Relaxed surfaces of Cs2CaCl4 (I4/mmm)

Miller indices refer to the conventional cell with roughly a = 5.4 Å, c = 17.3 Å. A slab's termination, or an adsorbate's site, needn't be the most stable one. Unless it was free, the lattice is the bulk crystal's, which may come from another functional.

A (001) slab (2 Ca, 8 Cl and 4 Cs atoms), relaxed in r2SCAN:
14
Lattice="5.379 0 0 0 5.379 0 0 0 30.4933" pbc="T T F"
Cl 0 0 8.195
Cs 2.689 2.689 8.461
Ca 0 0 10.894
Cl 2.689 0 10.908
Cl 0 2.689 10.908
Cs 2.689 2.689 13.409
Cl 0 0 13.633
Cl 2.689 2.689 16.861
Cs 0 0 17.084
Cl 2.689 0 19.585
Cl 0 2.689 19.585
Ca 2.689 2.689 19.599
Cs 0 0 22.032
Cl 2.689 2.689 22.298

A (100) slab (4 Ca, 16 Cl and 8 Cs atoms), relaxed in r2SCAN:
28
Lattice="5.379 0 0 0 17.3219 0 0 0 24.4484" pbc="T T F"
Cl 0 0 7.967
Cl 0 8.661 8.144
Cs 2.689 2.552 8.402
Ca 2.689 8.661 8.4
Cs 2.689 14.77 8.402
Cl 2.689 5.968 8.523
Cl 2.689 11.354 8.523
Ca 0 0 10.662
Cl 0 2.734 10.73
Cl 0 14.588 10.73
Cl 2.689 0 10.808
Cs 0 6.213 10.882
Cs 0 11.109 10.882
Cl 2.689 8.661 11.063
Cl 0 0 13.385
Cs 2.689 2.448 13.567
Cl 0 8.661 13.64
Cs 2.689 14.874 13.567
Cl 2.689 5.927 13.719
Cl 2.689 11.395 13.719
Ca 2.689 8.661 13.787
Cl 0 2.693 15.926
Cl 0 14.629 15.926
Ca 0 0 16.049
Cs 0 6.109 16.046
Cs 0 11.213 16.046
Cl 2.689 0 16.304
Cl 2.689 8.661 16.481

A (110) slab (4 Ca, 16 Cl and 8 Cs atoms), relaxed in r2SCAN:
28
Lattice="7.607 0 0 -3.8035 8.6609 0 0 0 31.594" pbc="T T F"
Cl 5.361 0 8.476
Ca 7.423 0 10.075
Cs 3.93 2.564 10.249
Cl 0.15 2.667 10.211
Cl 3.954 5.994 10.211
Cs 0.127 6.097 10.249
Cl 2.01 0 11.792
Cl 5.807 0 12.181
Ca 3.735 0 13.883
Cs 0.015 2.484 13.911
Cl 3.765 2.727 13.909
Cl -0.038 5.934 13.909
Cs 3.819 6.177 13.911
Cl 1.783 0 15.727
Cl 5.587 0 15.867
Ca 7.538 0 17.711
Cs 3.819 2.484 17.683
Cl -0.038 2.727 17.685
Cl 3.765 5.934 17.685
Cs 0.015 6.177 17.683
Cl 2.004 0 19.413
Cl 5.813 0 19.802
Cs 0.127 2.564 21.345
Cs 3.93 6.097 21.345
Cl 3.954 2.667 21.383
Cl 0.15 5.994 21.383
Ca 3.619 0 21.519
Cl 1.558 0 23.118

A (211) slab (10 Ca, 40 Cl and 20 Cs atoms), relaxed in r2SCAN with the first 24 atoms held:
70
Lattice="12.0277 0 0 -4.8111 17.4881 0 0 0 28.2934" pbc="T T F"
Cl -1.203 6.375 12.139
Cl 2.406 15.119 12.139
Cs 10.825 2.955 12.614
Cs 2.406 11.699 12.614
Cl 4.811 0.496 12.955
Cl 8.419 9.24 12.955
Cs 2.406 6.781 13.297
Cs 6.014 15.525 13.297
Cl 2.406 3.362 13.772
Cl 6.014 12.106 13.772
Ca 2.406 0.662 14.147
Cl 8.419 0.662 14.147
Cl 0 9.406 14.147
Ca 6.014 9.406 14.147
Cl 6.014 6.706 14.522
Cl -2.406 15.45 14.522
Cs 6.014 3.286 14.997
Cs -2.406 12.03 14.997
Cl 0 0.827 15.338
Cl 3.608 9.571 15.338
Cs 9.622 7.112 15.68
Cs 1.203 15.856 15.68
Cl 9.622 3.693 16.154
Cl 1.203 12.437 16.154
Cl -2.461 17.289 8.161
Cs -0.066 6.116 8.844
Cl 4.191 11.356 8.766
Cl 3.601 6.362 8.948
Cs 3.615 14.872 8.912
Cl 0.193 2.825 9.325
Ca 0.12 0.117 9.412
Cl 9.461 8.601 9.409
Ca 3.593 8.914 9.398
Cl 1.228 17.328 9.352
Cl 6.977 14.906 9.788
Cs 3.728 2.42 9.963
Cs 7.448 11.527 10.376
Cl 9.656 0.265 10.491
Cl 1.232 8.972 10.493
Cs -1.224 15.315 10.8
Cs 7.369 6.41 11.155
Cl -1.227 11.85 11.548
Cl 7.08 3.107 11.623
Cl 4.923 8.974 11.649
Ca 7.218 0.384 11.658
Ca -1.239 9.138 11.685
Cl 1.204 0.285 11.821
Cl 7.215 9.783 16.472
Ca 9.658 0.929 16.608
Cl 3.496 1.094 16.645
Ca 1.201 9.683 16.635
Cl 1.339 6.96 16.67
Cl 4.836 15.705 16.745
Cs 1.05 3.657 17.138
Cs 4.832 12.241 17.494
Cl 7.188 1.096 17.801
Cl -1.237 9.802 17.803
Cs -3.839 16.029 17.918
Cs 4.692 7.648 18.33
Cl -3.369 12.65 18.505
Ca 4.826 1.154 18.895
Cl 10.986 1.467 18.884
Ca 8.299 9.95 18.881
Cl 2.38 10.228 18.942
Cl 8.226 7.242 18.968
Cl 4.818 3.705 19.346
Cs 8.485 3.952 19.45
Cs -0.006 12.684 19.382
Cl -0.583 16.2 19.527
Cl 6.069 10.267 20.132

A (111) slab (6 Ca, 24 Cl and 12 Cs atoms), relaxed in r2SCAN with the first 18 atoms held:
42
Lattice="7.607 0 0 -3.8035 17.7345 0 0 0 29.3825" pbc="T T F"
Cs 0 10.884 12.437
Cl 3.804 11.122 12.49
Cl 0 14.256 13.178
Cs 3.804 14.494 13.23
Cl 1.902 8.052 13.762
Cl 5.705 8.052 13.762
Ca 0 16.919 13.762
Cs 0 1.609 14.295
Cl 3.804 1.847 14.347
Cl 0 4.981 15.035
Cs 3.804 5.219 15.088
Ca 0 7.644 15.62
Cl -1.902 16.511 15.62
Cl 1.902 16.511 15.62
Cs 3.804 10.068 16.152
Cl 0 10.306 16.205
Cl 3.804 13.44 16.893
Cs 0 13.678 16.945
Cl 2.238 0.391 8.485
Cl 3.557 15.191 9.564
Cs -0.146 15.277 9.648
Ca 0.136 0.029 10.018
Cl -1.579 8.814 10.212
Cl -0.189 2.616 10.743
Cs 3.656 2.509 10.759
Cl 3.56 5.907 11.365
Cs -0.097 5.952 11.478
Ca 3.991 8.513 11.838
Cl 1.758 17.409 11.751
Cl -2.021 17.303 12.055
Cl 5.586 7.259 17.328
Ca 3.991 16.049 17.544
Cl 1.758 7.153 17.631
Cs 3.707 0.876 17.904
Cl 7.363 0.921 18.018
Cl 3.615 4.212 18.639
Cs -0.148 4.318 18.623
Cl -1.579 15.748 19.17
Ca 3.94 6.799 19.365
Cs -0.146 9.285 19.734
Cl 3.557 9.372 19.819
Cl 6.041 6.437 20.898

A (112) slab (4 Ca, 16 Cl and 8 Cs atoms), relaxed in r2SCAN:
28
Lattice="7.607 0 0 0 9.4593 0 0 0 30.3099" pbc="T T F"
Cl 5.294 0.726 8.501
Cl 0.181 7.099 8.919
Cs 3.923 7.116 9.05
Ca 7.411 0.058 9.911
Cl 0.152 2.432 11.139
Cs 3.907 2.237 11.226
Cl 2.002 8.796 11.517
Cl 5.801 8.646 11.847
Cl 3.806 5.476 12.274
Cs 0.056 5.671 12.286
Ca 3.742 7.95 13.425
Cs 0.03 0.734 14.414
Cl 3.759 0.965 14.564
Cl 1.778 7.171 15.069
Cl 5.582 7.159 15.241
Cl 7.562 3.906 15.746
Cs 3.833 4.137 15.896
Ca 7.546 6.381 16.885
Cs 3.86 8.659 18.023
Cl 0.002 8.855 18.036
Cl 1.997 5.684 18.462
Cl 5.805 5.535 18.793
Cs 0.104 2.634 19.084
Cl 3.956 2.439 19.171
Ca 3.608 4.813 20.399
Cs 0.12 7.214 21.26
Cl 3.984 7.231 21.391
Cl 1.491 4.146 21.809

A (114) slab (4 Ca, 16 Cl and 8 Cs atoms), relaxed in r2SCAN:
28
Lattice="7.607 0 0 3.8035 11.5273 0 0 0 28.5513" pbc="T T F"
Cl 7.515 10.873 8.378
Cs 3.636 10.847 8.492
Cl 6.116 2.467 8.793
Ca 3.997 1.457 9.981
Cl 3.804 8.471 11.066
Cs 7.574 8.66 11.181
Cl 1.766 0.358 11.252
Cl 5.563 0.111 11.648
Cs 7.489 3.207 11.836
Cl 3.654 3.411 11.806
Ca 3.868 10.495 12.85
Cl 7.644 5.985 13.841
Cs 3.774 6.123 13.921
Cl 5.863 9.317 14.18
Cl 9.667 9.183 14.371
Cs 3.774 0.849 14.63
Cl 7.644 0.988 14.711
Ca 7.671 8.004 15.702
Cl 3.654 3.561 16.745
Cs 7.489 3.765 16.715
Cl 5.563 6.861 16.903
Cl 9.373 6.614 17.3
Cs 3.77 9.839 17.37
Cl 7.608 10.028 17.486
Ca 3.997 5.515 18.571
Cl 6.116 4.505 19.758
Cs 7.439 7.653 20.059
Cl 3.712 7.626 20.173

A (116) slab (5 Ca, 20 Cl and 10 Cs atoms), relaxed in r2SCAN:
35
Lattice="7.607 0 0 0 14.3252 0 0 0 29.9213" pbc="T T F"
Cl 0.108 8.632 8.367
Cs 3.972 8.592 8.495
Cl 5.311 11.631 9.349
Ca 7.427 10.411 10.333
Cl 3.783 5.748 10.568
Cs 0.035 5.884 10.746
Cl 2.034 9.083 11.395
Cl 5.849 8.782 11.7
Cs 3.933 11.785 12.492
Cl 0.152 11.987 12.5
Ca 3.756 7.441 12.69
Cl 7.602 2.848 12.757
Cs 3.767 2.981 12.947
Cl 1.842 5.973 13.844
Cl 5.611 5.917 13.893
Cs 0.033 8.909 14.808
Cl 3.772 9.067 14.899
Ca 7.554 4.413 14.961
Cl 3.772 14.086 15.023
Cs 0.033 14.244 15.114
Cl 5.611 2.91 16.028
Cl 1.842 2.854 16.077
Cs 3.767 5.846 16.974
Ca 3.756 1.385 17.232
Cl 7.602 5.979 17.165
Cl 0.152 11.165 17.421
Cs 3.933 11.368 17.429
Cl 5.849 0.045 18.222
Cl 2.034 14.069 18.526
Cs 0.035 2.943 19.175
Cl 3.783 3.079 19.353
Ca 7.427 12.741 19.588
Cl 5.311 11.521 20.572
Cs 3.972 0.235 21.426
Cl 0.108 0.195 21.555
